Ag4BN2Cl (P4/mmm)

The formula and the starting structure were drawn at random, so another structure may well be more stable.

Method
PBEsol: plane-wave DFT (VASP), gave the structure
HSE06@PBE: hybrid DFT (GPAW), at the PBEsol geometry
MACE-MPA-0: machine-learned potential, relaxed for itself

Computing times, on virtual CPUs of a shared server
Method | k-points | One run
PBEsol (VASP) | 6×6×4 | not given
revTPSS (VASP) | 6×6×4 | not given
HSE06@PBE (GPAW) | 3×3×2 | 1.8 min on 2 CPUs
MACE-MPA-0 | n/a | under 1 s on 1 CPU
One run is the wall time to compute the 8-atom cell from scratch, at fixed geometry with those k-points, plus any analysis of its bands, orbitals and charges, which differs between methods.

A machine-learned potential finds that this structure, once disturbed, distorts and gains at least 106 meV per atom. The HSE06@PBE k-mesh misses a band edge, which was reached by a step of 0.08 eV along the PBEsol bands.

Structure
The crystal is tetragonal (P4/mmm). Its primitive cell in extended XYZ format, in Å:
8
Lattice="4.4008 0 0 0 4.4008 0 0 0 6.3994" pbc="T T T"
B 2.2 2.2 3.2
N 2.2 2.2 1.828
N 2.2 2.2 4.571
Cl 0 0 3.2
Ag 0 2.2 1.388
Ag 2.2 0 5.012
Ag 0 2.2 5.012
Ag 2.2 0 1.388

Ag has 2 Cl at 2.85 and 2 N at 2.24 Å.

Properties
Property | PBEsol | HSE06@PBE | MACE-MPA-0
Band gap (eV) | 0.19 | 1.15 | n/a
Formation energy (eV/atom) | 0.222 | n/a | 0.111
Volume per atom (Å³) | 15.49 | n/a | 16.44
Highest TO phonon at Γ (cm⁻¹) | 1453 | n/a | 1508

The PBEsol gap is so narrow that the bands may be crossed or inverted.

Stability
At 0 K, PBEsol finds it unstable against strain. In PBEsol it is unstable against its elements.